Relaxed surfaces of ThBeSi (P63/mmc)

Miller indices refer to the conventional cell with roughly a = 4.0 Å, c = 8.3 Å. A slab's termination, or an adsorbate's site, needn't be the most stable one. Unless it was free, the lattice is the bulk crystal's, which may come from another functional.

A (10-12) slab (10 Be, 10 Si and 10 Th atoms), relaxed in r2SCAN:
30
Lattice="3.925 0 0 0 10.9459 0 0 0 27.1643" pbc="T T F"
Si 0 6.542 7.877
Be 1.963 1.183 8.026
Th 0 3.439 8.3
Th 1.963 8.828 8.323
Si 0 0.299 8.635
Be 1.963 5.844 8.734
Be 0 9.8 10.431
Si 1.963 4.333 10.464
Th 1.963 1.24 10.935
Th 0 6.72 10.943
Be 0 3.608 11.33
Si 1.963 9.101 11.337
Si 0 2.231 13.131
Be 1.963 7.707 13.15
Th 1.963 4.613 13.582
Th 0 10.085 13.582
Be 1.963 1.518 14.015
Si 0 6.994 14.033
Si 1.963 0.124 15.827
Be 0 5.617 15.834
Th 0 2.505 16.222
Th 1.963 7.985 16.23
Si 1.963 4.892 16.701
Be 0 10.371 16.733
Be 1.963 3.382 18.43
Si 0 8.926 18.53
Th 1.963 0.397 18.842
Th 0 5.786 18.864
Be 1.963 8.042 19.138
Si 0 2.684 19.287

A (0001) slab (4 Be, 4 Si and 4 Th atoms), relaxed in r2SCAN with the first 6 atoms held:
12
Lattice="3.925 0 0 -1.9625 3.3992 0 0 0 30.633" pbc="T T F"
Si 1.963 1.133 12.099
Be 0 2.266 12.099
Th 0 0 14.244
Be 1.963 1.133 16.389
Si 0 2.266 16.389
Th 0 0 18.534
Be 1.963 1.133 7.87
Si 0 2.266 7.962
Th 0 0 9.911
Si 1.963 1.133 20.659
Be 0 2.266 20.711
Th 0 0 22.684

A (10-13) slab (20 Be, 20 Si and 20 Th atoms), relaxed in r2SCAN:
60
Lattice="3.925 0 0 0 26.6522 0 0 0 26.5613" pbc="T T F"
Th 0 2.953 8.002
Si 0 5.947 8.128
Si 1.963 19.412 8.19
Be 1.963 5.092 8.803
Be 0 18.442 8.792
Th 0 21.432 8.893
Th 1.963 8.103 9.043
Be 0 24.673 9.228
Be 1.963 11.342 9.405
Si 1.963 23.724 9.706
Si 0 10.377 9.831
Th 1.963 0.223 9.976
Th 0 13.489 10.055
Si 1.963 3.318 10.214
Si 0 16.56 10.159
Be 0 2.395 10.854
Be 1.963 15.746 10.932
Th 1.963 18.786 11.092
Th 0 5.525 11.17
Be 1.963 21.98 11.218
Be 0 8.629 11.313
Si 0 21.08 11.912
Si 1.963 7.761 12.047
Th 0 24.226 12.129
Si 0 0.682 12.317
Th 1.963 10.857 12.27
Si 1.963 13.973 12.358
Be 1.963 26.451 13.014
Be 0 13.103 13.093
Th 1.963 2.922 13.281
Th 0 16.248 13.281
Be 1.963 6.044 13.548
Be 0 19.392 13.468
Si 0 5.162 14.244
Si 1.963 18.522 14.203
Th 1.963 21.638 14.292
Th 0 8.269 14.432
Si 1.963 24.734 14.514
Si 0 11.415 14.65
Be 0 23.866 15.248
Be 1.963 10.515 15.344
Th 0 0.318 15.391
Th 1.963 13.709 15.469
Be 1.963 16.749 15.629
Be 0 3.448 15.708
Si 1.963 2.525 16.347
Si 0 15.936 16.402
Th 0 19.006 16.506
Th 1.963 5.62 16.586
Si 0 22.119 16.73
Si 1.963 8.772 16.855
Be 1.963 21.154 17.156
Be 0 7.822 17.334
Th 1.963 24.392 17.518
Th 0 11.063 17.668
Be 1.963 0.751 17.758
Be 0 14.053 17.769
Si 1.963 13.083 18.371
Si 0 26.549 18.433
Th 0 2.891 18.559

A (11-24) slab (16 Be, 16 Si and 16 Th atoms), relaxed in r2SCAN:
48
Lattice="6.7983 0 0 0 11.6284 0 0 0 25.7549" pbc="T T F"
Si 1.113 0.347 7.856
Th 0.007 3.216 7.941
Si 5.685 6.161 7.856
Th 6.791 9.03 7.941
Be 5.753 0.39 8.076
Be 1.046 6.204 8.076
Si 2.259 4.72 9.211
Be 4.549 4.767 9.222
Si 4.539 10.534 9.211
Be 2.25 10.581 9.222
Th 3.366 1.83 9.271
Th 3.433 7.644 9.271
Be 1.127 3.421 10.703
Si 5.665 3.424 10.692
Si 1.133 9.238 10.692
Be 5.671 9.235 10.703
Th 0.007 0.519 10.765
Th 6.791 6.333 10.765
Si 2.271 2.095 12.132
Be 4.534 2.077 12.122
Th 3.396 4.999 12.13
Be 2.265 7.891 12.122
Si 4.528 7.909 12.132
Th 3.403 10.813 12.13
Be 1.134 0.792 13.632
Si 5.67 0.774 13.622
Th 0.004 3.685 13.625
Si 1.128 6.588 13.622
Be 5.664 6.607 13.632
Th 6.795 9.499 13.625
Th 3.406 2.35 14.989
Th 3.392 8.165 14.989
Be 2.272 5.263 15.051
Si 4.532 5.26 15.062
Si 2.266 11.074 15.062
Be 4.527 11.077 15.051
Th 6.765 1.039 16.484
Be 5.649 3.917 16.533
Si 1.14 3.963 16.544
Th 0.033 6.854 16.484
Be 1.149 9.731 16.533
Si 5.658 9.778 16.544
Be 2.353 2.48 17.679
Be 4.445 8.294 17.679
Th 3.392 5.468 17.814
Th 3.407 11.282 17.814
Si 4.512 2.523 17.899
Si 2.286 8.337 17.899
